Relaxed structures from a DFT study of these cases:
- bis(2,4-dimethylpentadienyl)ruthenium adsorbed on a full inhibitor layer of butanethiol (bound by BuSH → C4H9S* + ½ H2; 5.7 per nm²) on bare Ru(0001)
- the reaction Ru(dmpd)2 → C14H21Ru* + H* (by C-H scission; Ru(dmpd)2 = bis(2,4-dimethylpentadienyl)ruthenium) at a full inhibitor layer of butanethiol (bound by BuSH → C4H9S* + ½ H2; 5.7 per nm²) on bare Ru(0001)
- the reaction [C4H9S]* + Ru(dmpd)2 → dmpd* + [C4H9S]Ru(dmpd) (Ru(dmpd)2 = bis(2,4-dimethylpentadienyl)ruthenium) at a full inhibitor layer of butanethiol (bound by BuSH → C4H9S* + ½ H2; 5.7 per nm²) on bare Ru(0001)
- bis(2,4-dimethylpentadienyl)ruthenium adsorbed on a full inhibitor layer of butanethiol (bound by BuSH → C4H9S* + ½ H2; 5.7 per nm²), less one molecule per cell, on bare Ru(0001)
- the reaction Ru(dmpd)2 → C14H21Ru* + H* (by C-H scission; Ru(dmpd)2 = bis(2,4-dimethylpentadienyl)ruthenium) at a full inhibitor layer of butanethiol (bound by BuSH → C4H9S* + ½ H2; 5.7 per nm²), less one molecule per cell, on bare Ru(0001)
- the reaction [C4H9S]* + Ru(dmpd)2 → dmpd* + [C4H9S]Ru(dmpd) (Ru(dmpd)2 = bis(2,4-dimethylpentadienyl)ruthenium) at a full inhibitor layer of butanethiol (bound by BuSH → C4H9S* + ½ H2; 5.7 per nm²), less one molecule per cell, on bare Ru(0001)

They can include metastable forms and reference structures, such as a clean host or a free molecule. Learned potentials proposed many of the starting structures, and made any amorphous part.

A slab (C50H103Ru101S9), relaxed in r2SCAN+rVV10 with the first 50 atoms held:
263
Lattice="13.485 0 0 -6.7425 11.6784 0 0 0 35" pbc="T T F"
Ru 0 1.557 6
Ru 2.697 1.557 6
Ru 5.394 1.557 6
Ru 8.091 1.557 6
Ru 10.788 1.557 6
Ru -1.349 3.893 6
Ru 1.348 3.893 6
Ru 4.045 3.893 6
Ru 6.742 3.893 6
Ru 9.439 3.893 6
Ru -2.697 6.229 6
Ru 0 6.229 6
Ru 2.697 6.229 6
Ru 5.394 6.229 6
Ru 8.091 6.229 6
Ru -4.046 8.564 6
Ru -1.349 8.564 6
Ru 1.348 8.564 6
Ru 4.045 8.564 6
Ru 6.742 8.564 6
Ru -5.394 10.9 6
Ru -2.697 10.9 6
Ru 0 10.9 6
Ru 2.697 10.9 6
Ru 5.394 10.9 6
Ru 1.348 0.779 8.126
Ru 4.045 0.779 8.126
Ru 6.742 0.779 8.126
Ru 9.439 0.779 8.126
Ru 12.136 0.779 8.126
Ru 0 3.114 8.126
Ru 2.697 3.114 8.126
Ru 5.394 3.114 8.126
Ru 8.091 3.114 8.126
Ru 10.788 3.114 8.126
Ru -1.349 5.45 8.126
Ru 1.348 5.45 8.126
Ru 4.045 5.45 8.126
Ru 6.742 5.45 8.126
Ru 9.439 5.45 8.126
Ru -2.697 7.786 8.126
Ru 0 7.786 8.126
Ru 2.697 7.786 8.126
Ru 5.394 7.786 8.126
Ru 8.091 7.786 8.126
Ru -4.046 10.121 8.126
Ru -1.349 10.121 8.126
Ru 1.348 10.121 8.126
Ru 4.045 10.121 8.126
Ru 6.742 10.121 8.126
Ru 2.69 1.568 10.249
Ru 5.388 1.556 10.237
Ru 8.087 1.553 10.237
Ru 10.784 1.559 10.238
Ru -1.358 3.894 10.248
Ru 1.357 3.884 10.249
Ru 6.735 3.9 10.245
Ru -2.701 6.234 10.232
Ru -0.008 6.222 10.231
Ru 8.09 6.23 10.243
Ru -4.052 8.569 10.239
Ru -1.347 8.558 10.24
Ru 1.356 8.554 10.247
Ru 4.052 8.565 10.236
Ru -2.707 10.902 10.239
Ru 0.003 10.905 10.242
Ru 2.703 10.899 10.231
Ru 0.009 1.554 10.258
Ru 4.042 3.893 10.255
Ru 9.445 3.895 10.251
Ru 2.698 6.23 10.259
Ru 5.4 6.24 10.253
Ru 6.737 8.571 10.269
Ru -5.393 10.902 10.264
Ru 5.397 10.9 10.259
Ru 1.353 0.784 12.342
Ru 4.054 0.775 12.292
Ru 6.773 0.773 12.313
Ru 9.432 0.768 12.289
Ru 12.127 0.781 12.314
Ru -0.006 3.136 12.317
Ru 5.398 3.095 12.313
Ru 8.072 3.149 12.295
Ru 10.776 3.112 12.317
Ru -1.336 5.438 12.303
Ru 4.047 5.423 12.316
Ru 9.412 5.436 12.323
Ru 1.334 5.476 12.296
Ru 6.755 5.463 12.284
Ru -2.678 7.746 12.308
Ru 0.004 7.796 12.314
Ru 2.704 7.77 12.324
Ru 8.087 7.776 12.32
Ru -4.02 10.12 12.327
Ru -1.34 10.116 12.296
Ru 1.342 10.13 12.31
Ru 4.044 10.113 12.316
Ru 2.687 3.145 12.352
Ru 5.428 7.771 12.351
Ru 6.749 10.174 12.351
S 5.368 1.494 14.046
S -4.022 8.489 14.021
S 4.025 8.568 14.029
S 0.013 9.323 14.034
S 10.654 1.561 14.062
S -0.156 4.613 14.117
S 3.601 4.286 14.293
S 8.504 4.402 14.257
S -5.868 11.319 14.321
H 6.232 4.641 15.127
H 7.09 6.192 15.139
H 2.075 5.982 15.213
H -0.097 1.632 15.294
H -2.189 4.239 15.313
H 8.663 1.391 15.374
C 7.185 5.125 15.36
H 3.52 1.713 15.501
C -0.049 0.593 15.623
C 9.714 1.247 15.638
C -1.18 4.487 15.646
C 2.858 5.336 15.617
H 12.418 0.202 15.673
C 4.507 1.27 15.663
H 4.379 0.189 15.773
H 9.886 0.185 15.833
C -4.502 8.217 15.777
H 7.908 8.412 15.793
C 0.171 9.091 15.843
H 3.708 5.96 15.917
H -1.613 6.565 15.883
C 3.85 8.849 15.85
H 3.225 9.742 15.931
H 5.783 9.749 15.927
H 9.156 7.15 15.95
H 1.04 8.444 15.98
H -0.72 8.539 16.147
H -0.771 3.647 16.213
H 3.297 7.996 16.249
H -0.509 11.077 16.184
H 1.225 10.903 16.298
H 1.417 4.04 16.547
C -1.133 5.763 16.457
H 5.744 8.085 16.471
C 5.199 9.035 16.516
H -3.927 10.138 16.526
H 9.879 3.151 16.59
H -0.089 6.064 16.602
C 0.278 10.421 16.561
H 5.248 2.994 16.683
H 6.28 1.581 16.849
C 5.233 1.907 16.827
C 10.148 2.112 16.797
C 2.382 4.498 16.79
C 7.612 4.873 16.799
H -2.703 8.895 16.752
C -3.782 9.085 16.787
H 1.691 0.836 16.863
H 11.235 2.082 16.894
H 8.655 5.19 16.924
C 0.673 0.439 16.953
H 3.08 3.669 16.952
H 7.599 3.795 16.999
H -5.96 11.051 17.183
H 6.779 6.673 17.6
H 5.708 5.291 17.721
H -2.892 5.528 17.68
C -1.807 5.59 17.818
C 6.755 5.602 17.824
H -0.109 2.206 17.901
H 1.682 6.212 17.895
H 8.422 1.699 18.025
C 5.078 9.512 17.965
H 4.414 10.386 17.993
H 12.399 0.771 18.144
C -0.052 1.13 18.105
C 9.516 1.672 18.113
H 3.483 1.755 18.07
C 2.284 5.313 18.076
C 0.158 10.281 18.076
C 4.558 1.557 18.151
H -1.509 4.628 18.249
C -4.324 8.808 18.189
H 8.072 8.941 18.174
H 4.655 0.48 18.325
H 9.774 0.621 18.304
H 3.286 5.673 18.339
H 1.279 8.43 18.254
H -0.819 9.848 18.316
H 6.052 9.874 18.307
H -1.696 7.685 18.365
H -4.156 7.754 18.438
H 2.24 9.888 18.494
H 0.17 11.278 18.531
H 3.638 8.007 18.605
C 1.264 9.434 18.684
C -1.465 6.708 18.793
C 4.578 8.449 18.936
H 0.681 4.195 19.017
H -0.399 6.699 19.034
H 5.307 7.642 19.033
H -3.873 10.754 19.023
H 9.694 3.585 19.108
H 4.953 3.406 19.209
C 1.699 4.526 19.239
C 5.133 2.333 19.325
C 9.968 2.541 19.278
C 7.24 5.375 19.25
C -3.722 9.7 19.265
H 6.214 2.186 19.393
H 11.055 2.5 19.393
H 2.297 3.634 19.444
H 8.256 5.761 19.378
H -2.647 9.534 19.363
C 0.604 0.898 19.458
H 1.646 1.227 19.458
H 7.263 4.31 19.494
H -2.021 6.614 19.729
H -6.149 11.514 19.716
H 1.154 9.331 19.764
H 4.408 8.877 19.926
H 6.601 5.872 19.983
H 9.526 2.218 20.222
H 1.664 5.122 20.154
H -4.176 9.512 20.24
H 8.524 0.184 20.315
H 0.082 1.439 20.251
H 4.692 2.019 20.275
H 3.559 11.551 20.586
H 7.076 0.969 21.069
C 7.896 0.267 21.19
C 3.851 11.303 21.597
H -1.055 9.912 21.707
H 4.903 11.488 21.792
C 0.869 10.802 21.985
H 7.008 3.046 22.152
H 9.328 3.081 22.232
C 3.311 10.164 22.276
H 4.561 8.441 22.393
C 1.916 9.915 22.387
C -0.531 10.517 22.455
H -1.094 11.444 22.566
Ru 9.098 0.318 23.016
H 1.628 9.083 23.025
C 4.232 9.256 23.046
C 9.405 2.472 23.127
C 6.892 2.787 23.204
H 6.02 2.14 23.313
H 5.125 9.792 23.366
H -0.551 9.976 23.403
C 8.152 2.162 23.743
H 10.283 2.693 23.714
H 6.692 3.717 23.745
H 3.754 8.812 23.921
C 8.012 1.17 24.75
C 10.384 0.43 24.788
H 10.864 1.395 24.852
H 4.304 11.279 25.022
H 6.995 0.939 25.056
C 9.027 0.258 25.181
H 2.518 9.896 25.802
H 0.833 10.448 25.796
C 1.863 10.745 25.999
H 1.947 10.976 27.065

A slab (C50H103Ru101S9), relaxed in r2SCAN+rVV10 with the first 50 atoms held:
263
Lattice="13.485 0 0 -6.7425 11.6784 0 0 0 35" pbc="T T F"
Ru 0 1.557 6
Ru 2.697 1.557 6
Ru 5.394 1.557 6
Ru 8.091 1.557 6
Ru 10.788 1.557 6
Ru -1.349 3.893 6
Ru 1.348 3.893 6
Ru 4.045 3.893 6
Ru 6.742 3.893 6
Ru 9.439 3.893 6
Ru -2.697 6.229 6
Ru 0 6.229 6
Ru 2.697 6.229 6
Ru 5.394 6.229 6
Ru 8.091 6.229 6
Ru -4.046 8.564 6
Ru -1.349 8.564 6
Ru 1.348 8.564 6
Ru 4.045 8.564 6
Ru 6.742 8.564 6
Ru -5.394 10.9 6
Ru -2.697 10.9 6
Ru 0 10.9 6
Ru 2.697 10.9 6
Ru 5.394 10.9 6
Ru 1.348 0.779 8.126
Ru 4.045 0.779 8.126
Ru 6.742 0.779 8.126
Ru 9.439 0.779 8.126
Ru 12.136 0.779 8.126
Ru 0 3.114 8.126
Ru 2.697 3.114 8.126
Ru 5.394 3.114 8.126
Ru 8.091 3.114 8.126
Ru 10.788 3.114 8.126
Ru -1.349 5.45 8.126
Ru 1.348 5.45 8.126
Ru 4.045 5.45 8.126
Ru 6.742 5.45 8.126
Ru 9.439 5.45 8.126
Ru -2.697 7.786 8.126
Ru 0 7.786 8.126
Ru 2.697 7.786 8.126
Ru 5.394 7.786 8.126
Ru 8.091 7.786 8.126
Ru -4.046 10.121 8.126
Ru -1.349 10.121 8.126
Ru 1.348 10.121 8.126
Ru 4.045 10.121 8.126
Ru 6.742 10.121 8.126
Ru 2.69 1.569 10.249
Ru 5.388 1.556 10.236
Ru 8.087 1.552 10.239
Ru 10.783 1.559 10.239
Ru -1.358 3.894 10.248
Ru 1.356 3.883 10.249
Ru 6.735 3.9 10.245
Ru -2.702 6.234 10.232
Ru -0.009 6.223 10.231
Ru 8.089 6.23 10.243
Ru -4.051 8.57 10.239
Ru -1.347 8.557 10.242
Ru 1.354 8.554 10.248
Ru 4.052 8.564 10.236
Ru -2.708 10.903 10.238
Ru 0.004 10.905 10.244
Ru 2.702 10.899 10.232
Ru 0.009 1.554 10.258
Ru 4.041 3.893 10.255
Ru 9.445 3.895 10.252
Ru 2.698 6.231 10.259
Ru 5.4 6.241 10.254
Ru 6.736 8.572 10.271
Ru -5.392 10.903 10.265
Ru 5.398 10.899 10.258
Ru 1.354 0.785 12.342
Ru 4.053 0.775 12.291
Ru 6.772 0.772 12.313
Ru 9.432 0.768 12.29
Ru 12.127 0.78 12.315
Ru -0.006 3.137 12.316
Ru 5.398 3.096 12.311
Ru 10.775 3.112 12.32
Ru 8.073 3.152 12.297
Ru -1.338 5.438 12.304
Ru 4.047 5.422 12.316
Ru 9.411 5.435 12.325
Ru 1.333 5.479 12.295
Ru 6.752 5.466 12.282
Ru -2.68 7.747 12.308
Ru 0.005 7.797 12.317
Ru 2.701 7.771 12.326
Ru 8.087 7.775 12.319
Ru -4.02 10.122 12.326
Ru -1.342 10.117 12.297
Ru 1.343 10.13 12.311
Ru 4.044 10.114 12.317
Ru 2.685 3.146 12.352
Ru 5.427 7.771 12.353
Ru 6.748 10.177 12.353
S 5.369 1.495 14.044
S -4.027 8.492 14.02
S 4.024 8.567 14.031
S 0.011 9.326 14.038
S 10.653 1.555 14.066
S -0.162 4.611 14.118
S 3.598 4.286 14.294
S 8.514 4.396 14.266
S -5.865 11.339 14.328
H 6.225 4.61 15.086
H 7.056 6.177 15.1
H 2.055 5.969 15.214
H -0.067 1.684 15.257
H -2.185 4.184 15.31
C 7.165 5.113 15.334
H 8.652 1.347 15.36
H 3.532 1.73 15.508
C -0.024 0.654 15.616
C 9.703 1.226 15.635
C -1.183 4.455 15.644
C 2.855 5.342 15.614
H 12.44 0.275 15.686
C 4.51 1.265 15.659
H 4.362 0.185 15.752
H 9.895 0.167 15.835
C -4.525 8.225 15.771
H 7.885 8.418 15.773
C 3.856 8.865 15.849
C 0.16 9.051 15.843
H 3.698 5.984 15.892
H -1.69 6.514 15.906
H 9.132 7.159 15.949
H 3.18 9.72 15.924
H 5.735 9.872 15.869
H 1.043 8.421 15.967
H -0.721 8.469 16.124
H -0.755 3.621 16.206
H 3.36 7.989 16.272
H 1.148 10.893 16.331
H -0.597 10.99 16.271
C -1.168 5.726 16.463
H 5.801 8.23 16.463
C 5.202 9.146 16.489
H -3.951 10.15 16.509
H 9.823 3.138 16.576
H 1.466 4.012 16.577
H -0.134 6.065 16.591
C 0.23 10.36 16.603
H 5.285 2.959 16.701
H 1.716 0.947 16.844
H 6.298 1.53 16.833
C 5.255 1.871 16.827
C 10.104 2.105 16.796
C 2.413 4.515 16.807
C 7.552 4.887 16.788
H -2.739 8.902 16.772
C -3.818 9.099 16.784
C 0.707 0.532 16.944
H 11.189 2.094 16.916
H 3.145 3.72 16.991
H 7.609 3.81 16.986
H 8.561 5.282 16.961
H -5.903 11.149 17.187
H 6.499 6.603 17.521
H 5.587 5.114 17.642
H -2.887 5.371 17.714
C -1.808 5.516 17.835
C 6.59 5.541 17.771
H -0.095 2.297 17.881
H 1.614 6.209 17.872
C 5.076 9.659 17.925
H 4.348 10.48 17.94
H 8.358 1.665 17.985
H 12.428 0.855 18.131
C -0.027 1.223 18.091
C 4.587 1.506 18.15
H 3.514 1.719 18.081
C 9.45 1.664 18.101
C 2.28 5.361 18.07
H 8.01 8.996 18.144
C 0.158 10.167 18.116
H 1.389 8.379 18.214
C -4.39 8.841 18.178
H 6.026 10.106 18.231
H 4.671 0.425 18.304
H 9.725 0.621 18.309
H -1.431 4.584 18.27
H 3.259 5.796 18.303
H -1.874 7.614 18.368
H -4.248 7.784 18.435
H -0.787 9.673 18.366
H 2.267 9.882 18.484
H 3.8 8.038 18.63
H 0.127 11.15 18.599
C 1.322 9.367 18.675
C -1.538 6.667 18.794
C 4.685 8.594 18.942
H -0.468 6.761 19
H -3.909 10.78 19.009
H 9.562 3.589 19.084
H 0.778 4.162 19.077
H 5.497 7.877 19.076
H 5.003 3.33 19.24
C 7.05 5.394 19.216
C 5.177 2.255 19.334
C 9.851 2.552 19.271
C 1.77 4.576 19.27
C -3.783 9.725 19.258
C 0.627 1.006 19.448
H 1.669 1.336 19.446
H 6.259 2.102 19.391
H 10.935 2.533 19.417
H 7.999 5.915 19.374
H -2.713 9.538 19.371
H 2.436 3.74 19.499
H 7.205 4.345 19.474
H -2.053 6.529 19.747
H -6.126 11.625 19.719
H 1.239 9.225 19.753
H 6.322 5.806 19.919
H 4.465 9.044 19.912
H 0.105 1.557 20.234
H 9.388 2.228 20.204
H 1.702 5.203 20.162
H -4.254 9.551 20.228
H 8.502 0.137 20.311
H 4.742 1.926 20.281
H 3.562 11.663 20.577
H 7.003 0.79 21.089
C 7.884 0.164 21.197
C 3.889 11.436 21.581
H -0.879 9.623 21.733
H 11.665 0.036 21.766
C 0.965 10.677 21.993
H 6.779 2.876 22.162
H 9.084 3.086 22.217
C 3.456 10.254 22.262
H 4.85 8.645 22.366
C 2.089 9.885 22.385
C -0.399 10.269 22.477
H -1.039 11.144 22.598
Ru 9.092 0.319 23.013
H 1.881 9.031 23.025
C 4.461 9.431 23.022
C 9.217 2.491 23.115
C 6.689 2.596 23.212
H 5.879 1.871 23.315
H 5.309 10.042 23.33
H -0.361 9.726 23.423
C 8.001 2.08 23.742
H 10.081 2.783 23.693
H 6.407 3.497 23.765
H 4.033 8.95 23.903
C 10.377 0.545 24.777
C 7.952 1.082 24.753
H 10.779 1.546 24.838
H 4.364 11.451 25.007
H 6.959 0.768 25.066
C 9.042 0.262 25.179
H 2.707 9.93 25.809
H 0.982 10.338 25.807
C 1.983 10.722 26.006
H 2.05 10.963 27.071

A slab (C46H94Ru101S8), relaxed in r2SCAN+rVV10 with the first 50 atoms held:
249
Lattice="13.485 0 0 -6.7425 11.6784 0 0 0 32.5" pbc="T T F"
Ru 0 1.557 6
Ru 2.697 1.557 6
Ru 5.394 1.557 6
Ru 8.091 1.557 6
Ru 10.788 1.557 6
Ru -1.349 3.893 6
Ru 1.348 3.893 6
Ru 4.045 3.893 6
Ru 6.742 3.893 6
Ru 9.439 3.893 6
Ru -2.697 6.229 6
Ru 0 6.229 6
Ru 2.697 6.229 6
Ru 5.394 6.229 6
Ru 8.091 6.229 6
Ru -4.046 8.564 6
Ru -1.349 8.564 6
Ru 1.348 8.564 6
Ru 4.045 8.564 6
Ru 6.742 8.564 6
Ru -5.394 10.9 6
Ru -2.697 10.9 6
Ru 0 10.9 6
Ru 2.697 10.9 6
Ru 5.394 10.9 6
Ru 1.348 0.779 8.126
Ru 4.045 0.779 8.126
Ru 6.742 0.779 8.126
Ru 9.439 0.779 8.126
Ru 12.136 0.779 8.126
Ru 0 3.114 8.126
Ru 2.697 3.114 8.126
Ru 5.394 3.114 8.126
Ru 8.091 3.114 8.126
Ru 10.788 3.114 8.126
Ru -1.349 5.45 8.126
Ru 1.348 5.45 8.126
Ru 4.045 5.45 8.126
Ru 6.742 5.45 8.126
Ru 9.439 5.45 8.126
Ru -2.697 7.786 8.126
Ru 0 7.786 8.126
Ru 2.697 7.786 8.126
Ru 5.394 7.786 8.126
Ru 8.091 7.786 8.126
Ru -4.046 10.121 8.126
Ru -1.349 10.121 8.126
Ru 1.348 10.121 8.126
Ru 4.045 10.121 8.126
Ru 6.742 10.121 8.126
Ru 0.01 1.546 10.248
Ru 5.39 1.556 10.237
Ru 8.096 1.554 10.249
Ru 10.791 1.558 10.231
Ru -1.361 3.89 10.244
Ru 6.738 3.898 10.248
Ru -2.706 6.244 10.226
Ru -0.004 6.223 10.232
Ru 5.399 6.232 10.246
Ru -4.046 8.571 10.236
Ru 4.05 8.561 10.234
Ru -5.391 10.909 10.249
Ru -2.703 10.906 10.244
Ru 0.005 10.904 10.244
Ru 2.708 10.905 10.248
Ru 2.686 1.563 10.258
Ru 1.358 3.886 10.256
Ru 4.04 3.89 10.26
Ru 9.442 3.897 10.251
Ru 2.698 6.23 10.267
Ru 8.094 6.233 10.255
Ru -1.359 8.555 10.255
Ru 1.353 8.557 10.251
Ru 6.745 8.565 10.256
Ru 5.395 10.895 10.256
Ru 9.423 0.75 12.323
Ru 12.182 0.75 12.337
Ru 1.347 0.773 12.304
Ru 4.022 0.768 12.324
Ru 6.782 0.776 12.313
Ru 0.007 3.116 12.323
Ru 5.413 3.107 12.315
Ru 10.794 3.103 12.316
Ru 8.085 3.163 12.311
Ru 4.044 5.415 12.332
Ru 9.428 5.428 12.319
Ru -1.356 5.451 12.287
Ru 1.322 5.468 12.313
Ru 6.742 5.467 12.279
Ru -2.704 7.768 12.327
Ru 0.006 7.792 12.32
Ru 2.694 7.762 12.329
Ru 5.428 7.764 12.33
Ru 8.063 7.789 12.334
Ru -4.05 10.145 12.314
Ru -1.345 10.124 12.307
Ru 1.328 10.121 12.309
Ru 4.053 10.115 12.329
Ru 6.755 10.167 12.289
Ru 2.696 3.135 12.368
S 5.417 1.495 14.012
S 10.81 1.52 14.007
S 4.077 8.518 14.009
S -0.173 4.653 14.067
S -4.058 8.625 14.056
S 0.03 9.32 14.052
S 3.584 4.255 14.326
S 8.662 4.379 14.27
H 7.198 6.259 14.87
H -4.093 11.379 15.002
H 6.493 4.69 15.316
C 7.414 5.279 15.311
H 2.42 6.158 15.304
H 5.588 10.204 15.436
H -5.661 10.717 15.351
H -1.969 4.149 15.532
C 2.598 5.127 15.625
C -0.992 4.601 15.718
H 1.637 4.62 15.691
H -1.781 6.59 15.722
C -4.638 10.776 15.74
C 4.971 1.293 15.785
C 11.333 1.383 15.763
H 3.924 1.598 15.823
H 12.282 1.921 15.777
C 4.387 8.482 15.83
C 0.475 9.278 15.836
C -4.028 9.389 15.763
H 0.644 11.416 15.764
H 11.54 0.325 15.916
H 5.03 0.215 15.966
H 1.132 8.413 15.952
H -2.968 9.411 16.036
H 2.164 10.599 15.989
H 1.832 1.748 16.125
H 4.579 7.436 16.077
H 6.482 8.88 16.138
C 5.529 9.417 16.199
H -0.387 3.933 16.341
H 3.446 8.789 16.297
C 1.111 10.581 16.296
C -1.131 5.968 16.351
H -0.153 6.463 16.384
H -4.554 8.698 16.43
H -0.459 9.074 16.371
H 9.994 2.911 16.472
H 5.739 3.152 16.511
H 8.946 6.005 16.621
H 6.857 1.808 16.706
C 8.021 5.418 16.697
H 0.36 1.045 16.77
H 9.476 1.279 16.837
C 10.357 1.927 16.786
C 5.799 2.091 16.77
H 4.336 5.453 16.852
C 1.426 1.174 16.965
C 3.327 5.041 16.952
H 8.312 4.426 17.063
C -4.639 11.49 17.088
H 3.457 3.985 17.221
H 6.763 7.042 17.321
H -3.613 11.601 17.456
C 5.344 10.058 17.574
H 4.381 10.583 17.578
H -2.641 5.293 17.73
C 7.08 6.066 17.701
H 6.107 10.832 17.712
H 6.172 5.46 17.777
C -1.696 5.848 17.765
H 2.514 6.829 17.827
H -2.616 7.805 17.839
C 0.956 10.776 17.803
H -5.158 10.882 17.837
H 1.527 1.777 17.872
H -0.113 10.845 18.026
H 8.129 0.063 18.09
H 11.872 2.727 18.08
H 1.556 5.392 18.125
C 2.587 5.763 18.073
C 5.271 1.875 18.188
C 11.028 2.032 18.157
H 4.219 2.179 18.225
H 5.273 0.806 18.422
H 11.459 1.063 18.432
H -1.013 5.246 18.377
C -1.919 7.2 18.425
H 1.116 8.7 18.437
H -0.983 7.761 18.504
H 2.643 9.579 18.477
H 4.691 8.257 18.61
C 5.397 9.083 18.741
C 1.569 9.671 18.654
H 6.393 8.65 18.84
H 9.607 3.446 18.983
H 8.575 6.885 19.049
H 5.969 3.709 19.112
C 7.708 6.219 19.079
H 7.122 2.379 19.194
C 6.06 2.629 19.247
C 10.079 2.497 19.251
H -3.666 9.456 19.272
H 9.283 1.767 19.414
C 3.267 5.585 19.425
H 4.298 5.949 19.396
H -2.329 7.104 19.432
H -1.941 10.078 19.389
H 8.042 5.251 19.463
H 2.478 1.182 19.637
H 3.3 4.529 19.706
H 5.153 9.581 19.683
H 1.421 9.867 19.719
H 6.997 6.631 19.799
H 0.391 0.222 19.927
H -5.344 9.79 19.869
C -4.302 9.625 20.129
H 10.598 2.64 20.201
H 2.743 6.127 20.216
H 5.707 2.383 20.251
H -0.781 11.121 20.307
C -1.625 10.438 20.358
C 2.745 1.165 20.688
C 0.337 0.439 20.995
H 3.403 1.971 20.974
H -0.271 1.342 21.108
C -4.084 8.944 21.358
C -1.632 9.59 21.511
H 6.563 11.297 21.497
C 1.711 0.695 21.558
Ru -3.34 10.974 21.562
H 8.113 7.308 21.857
C -2.775 8.855 21.925
H 7.326 8.879 21.897
C 8.253 8.357 22.136
H 0.248 8.794 22.114
C -0.44 9.585 22.429
H 0.102 10.529 22.365
H 4.415 1.707 22.477
C 1.954 0.307 22.903
C 4.405 0.711 22.897
H -2.695 8.348 22.884
H 8.417 8.403 23.213
H 5.347 0.429 23.36
H -5.624 11.527 23.427
C 3.237 0.192 23.525
H -0.708 9.401 23.47
C -3.414 11.122 24.828
H -4.206 10.38 24.935
H -2.45 10.619 24.91
H 3.256 0.142 25.668
